Relaxed point defects in Ag2CdSiSe3S (Cm)

Each is one defect in a periodic cell, named by the atoms that it adds and removes. Nearby atoms may have rearranged, and its site needn't be the most stable one. Unless it was free, the lattice is the bulk crystal's, which may come from another functional.

Cd in place of one Si atom (Ag12Cd7S6Se18Si5, charge -2), loosely relaxed in r2SCAN+rVV10:
48
Lattice="3.9692 8.1486 -5.9284 4.0808 8.1486 5.9443 8.05 -8.1486 0.016" pbc="T T T"
S 11.822 -0.046 -4.328
S 7.888 4.152 -4.201
Cd 6.08 8.189 -3.152
Si 10.111 -0.031 -3.068
Cd 6.105 0.025 -2.984
Si 6.121 4.137 -3.025
Cd 10.168 4.114 -2.909
Se 10.057 -1.844 -1.698
Se 10.056 1.768 -1.702
Se 1.905 1.86 -1.718
Se 14.057 5.911 -1.674
Se 5.975 5.957 -1.657
Se 5.929 10.412 -1.651
Se 6.015 -2.277 -1.636
Se 6.028 2.326 -1.634
Se 10.041 6.158 -1.411
Se 10.043 10.156 -1.402
Ag 3.901 2.302 -0.083
Ag 7.942 -6.299 0.013
Ag 3.928 -2.215 -0.016
Ag 8.022 -2.008 -0.004
Ag 8.045 2.034 0.005
Ag 3.935 5.858 0.007
Ag 7.925 6.337 0.045
Ag 7.894 9.971 -0.014
Ag 7.964 14.341 0.004
Ag 11.936 2.161 0.063
Ag 12.089 5.897 0.09
Ag 12.054 10.416 0.147
Se 4.118 0.058 1.209
S 8.168 0.006 1.353
Se 4.418 8.109 1.395
Se 8.385 -4.135 1.475
Se 8.351 4.141 1.528
Se 12.388 8.139 1.472
Se 8.434 12.204 1.46
S 11.902 4.017 1.703
S 3.874 4.062 1.691
S 7.912 8.189 1.7
Cd 6.166 0.01 2.843
Cd 10.18 0.011 2.761
Cd 6.185 12.233 2.829
Si 2.119 4.071 2.895
Si 10.153 4.053 2.926
Si 6.146 8.179 2.884
Cd 6.144 4.056 3.027
Se 10.061 2.226 4.287
Se 6.027 6.389 4.26

Cd in place of one Si atom (Ag12Cd7S6Se18Si5, atomic moments summing to 1.5 μB), relaxed in r2SCAN+rVV10:
48
Lattice="3.9692 8.1486 -5.9284 4.0808 8.1486 5.9443 8.05 -8.1486 0.016" pbc="T T T"
S 11.84 -0.003 -4.334
S 7.898 4.146 -4.192
Si 10.124 -0.016 -3.082
Cd 6.072 8.148 -3.134
Si 6.113 4.13 -3.022
Cd 10.17 4.097 -2.889
Se 5.99 -2.304 -1.655
Se 10.082 -1.828 -1.698
Se 1.899 1.825 -1.704
Se 10.095 1.761 -1.668
Se 14.008 5.889 -1.663
Se 6.021 10.398 -1.67
Se 5.984 2.311 -1.646
Se 6.02 5.94 -1.627
Se 10.037 6.177 -1.397
Se 9.997 10.107 -1.406
Ag 8.015 -1.956 -0.071
Ag 8.011 1.939 -0.072
Ag 3.861 2.289 -0.059
Ag 7.93 -6.232 0.033
Ag 3.895 -2.274 -0.037
Ag 12.042 2.163 0.017
Ag 3.96 5.9 0.014
Ag 7.908 14.428 -0.031
Ag 12.059 5.918 0.127
Ag 7.952 6.207 0.116
Ag 7.921 10.085 0.105
Ag 12.013 10.452 0.107
Se 4.086 0.015 1.164
S 8.178 -0.008 1.37
Se 4.397 8.119 1.399
Se 8.365 -4.072 1.468
Se 8.32 4.016 1.521
Se 12.391 8.174 1.465
Se 8.415 12.295 1.471
S 11.898 4 1.691
S 3.877 4.064 1.666
S 7.902 8.157 1.673
Cd 6.135 -0.011 2.793
Cd 10.189 -0.003 2.801
Si 10.145 4.022 2.909
Si 2.114 4.066 2.872
Si 6.14 8.157 2.867
Cd 10.177 8.154 2.939
Cd 6.16 12.215 2.862
Cd 6.121 4.042 3.032
Se 10.045 2.214 4.304
Se 6.002 6.375 4.27

Cd in place of one Si atom (Ag12Cd7S6Se18Si5, charge +2, atomic moments summing to 1.5 μB), relaxed in r2SCAN+rVV10:
48
Lattice="3.9692 8.1486 -5.9284 4.0808 8.1486 5.9443 8.05 -8.1486 0.016" pbc="T T T"
S 11.83 0.021 -4.356
S 7.914 4.17 -4.21
Cd 6.066 8.181 -3.176
Si 10.115 -0.002 -3.096
Cd 6.089 0.029 -2.997
Si 6.133 4.127 -3.032
Cd 10.164 4.091 -2.891
Se 6.013 -2.282 -1.656
Se 10.106 -1.824 -1.717
Se 1.878 1.84 -1.714
Se 10.098 1.765 -1.659
Se 13.975 5.899 -1.655
Se 6.049 5.973 -1.662
Se 6.043 10.405 -1.687
Se 6.004 2.328 -1.628
Se 9.96 6.187 -1.383
Se 10.019 10.169 -1.396
Ag 3.898 -2.279 -0.062
Ag 8.071 -1.916 -0.073
Ag 8.037 1.852 -0.055
Ag 3.84 2.318 -0.082
Ag 7.89 14.464 -0.052
Ag 7.909 -6.21 0.033
Ag 12.064 2.156 0.016
Ag 4.003 5.907 -0.008
Ag 12 5.934 0.116
Ag 7.936 10.14 0.104
Ag 12.05 10.457 0.121
Ag 7.891 6.179 0.158
Se 4.073 0.027 1.102
Se 4.385 8.12 1.383
Se 8.341 -4.038 1.461
S 8.125 -0.035 1.45
Se 8.336 3.978 1.485
Se 12.376 8.185 1.451
Se 8.436 12.337 1.453
S 3.874 4.073 1.643
S 7.901 8.188 1.65
S 11.91 4.015 1.665
Cd 6.034 0.027 2.822
Cd 10.204 0.007 2.817
Si 6.136 8.174 2.848
Cd 6.173 12.215 2.836
Si 2.113 4.085 2.862
Si 10.16 4.053 2.892
Cd 6.133 4.094 2.987
Se 10.041 2.239 4.288
Se 6.001 6.394 4.264

Cd in place of one Si atom (Ag12Cd7S6Se18Si5, charge -1, atomic moments summing to 0.8 μB), relaxed in r2SCAN+rVV10:
48
Lattice="3.9692 8.1486 -5.9284 4.0808 8.1486 5.9443 8.05 -8.1486 0.016" pbc="T T T"
S 11.84 -0.008 -4.335
S 7.889 4.133 -4.193
Cd 6.092 8.15 -3.15
Si 10.124 -0.017 -3.08
Si 6.113 4.122 -3.02
Cd 10.169 4.109 -2.899
Se 5.997 -2.294 -1.658
Se 10.084 -1.832 -1.706
Se 1.894 1.833 -1.707
Se 10.092 1.768 -1.683
Se 14.016 5.891 -1.652
Se 6 10.394 -1.679
Se 5.988 2.297 -1.649
Se 6.002 5.939 -1.64
Se 10.002 6.167 -1.397
Se 9.993 10.122 -1.405
Ag 8.025 -1.955 -0.066
Ag 8.022 1.941 -0.065
Ag 3.872 2.283 -0.062
Ag 7.93 -6.23 0.045
Ag 3.912 -2.269 -0.028
Ag 12.029 2.181 0.027
Ag 3.964 5.904 0.02
Ag 7.936 14.421 -0.026
Ag 12.023 5.924 0.129
Ag 7.93 6.22 0.128
Ag 7.912 10.07 0.101
Ag 12.012 10.441 0.111
Se 4.114 0.018 1.172
S 8.166 -0.008 1.381
Se 4.396 8.131 1.398
Se 8.372 -4.068 1.471
Se 8.336 4.024 1.515
Se 12.396 8.17 1.459
Se 8.418 12.282 1.465
S 11.905 4.014 1.696
S 3.867 4.068 1.662
S 7.887 8.161 1.676
Cd 6.133 -0.011 2.824
Cd 10.186 -0.016 2.801
Si 10.152 4.024 2.917
Si 2.12 4.076 2.887
Si 6.133 8.158 2.88
Cd 10.173 8.152 2.925
Cd 6.169 12.211 2.856
Cd 6.121 4.031 3.009
Se 10.053 2.213 4.295
Se 6.017 6.357 4.25

Cd in place of one Si atom (Ag12Cd7S6Se18Si5, charge +1, atomic moments summing to 2.2 μB), relaxed in r2SCAN+rVV10:
48
Lattice="3.9692 8.1486 -5.9284 4.0808 8.1486 5.9443 8.05 -8.1486 0.016" pbc="T T T"
S 11.833 0.007 -4.343
S 7.907 4.159 -4.193
Cd 6.067 8.159 -3.159
Si 10.116 -0.019 -3.088
Cd 6.094 0.011 -2.998
Si 6.128 4.119 -3.019
Cd 10.165 4.085 -2.887
Se 10.106 -1.839 -1.71
Se 1.891 1.825 -1.703
Se 10.098 1.753 -1.666
Se 13.993 5.889 -1.655
Se 6.032 10.39 -1.678
Se 6.003 -2.296 -1.649
Se 6.007 2.313 -1.63
Se 6.046 5.952 -1.64
Se 9.988 6.174 -1.383
Se 10.02 10.137 -1.395
Ag 3.882 -2.296 -0.056
Ag 8.054 -1.938 -0.078
Ag 8.042 1.887 -0.058
Ag 3.859 2.296 -0.073
Ag 7.915 -6.221 0.035
Ag 12.051 2.155 0.018
Ag 3.992 5.896 0.003
Ag 7.898 14.434 -0.029
Ag 12.032 5.906 0.116
Ag 7.931 10.112 0.101
Ag 12.04 10.452 0.129
Ag 7.914 6.183 0.151
Se 4.081 0.007 1.131
S 8.15 -0.034 1.421
Se 4.396 8.113 1.396
Se 8.353 -4.055 1.473
Se 8.324 3.985 1.519
Se 12.381 8.167 1.46
Se 8.431 12.31 1.475
S 11.896 3.995 1.685
S 3.871 4.057 1.656
S 7.906 8.174 1.664
Cd 6.08 -0.001 2.817
Cd 10.205 -0.004 2.812
Cd 6.159 12.201 2.848
Si 10.15 4.033 2.911
Si 2.115 4.069 2.875
Si 6.142 8.162 2.862
Cd 6.118 4.068 3.015
Se 10.039 2.219 4.302
Se 5.995 6.385 4.27
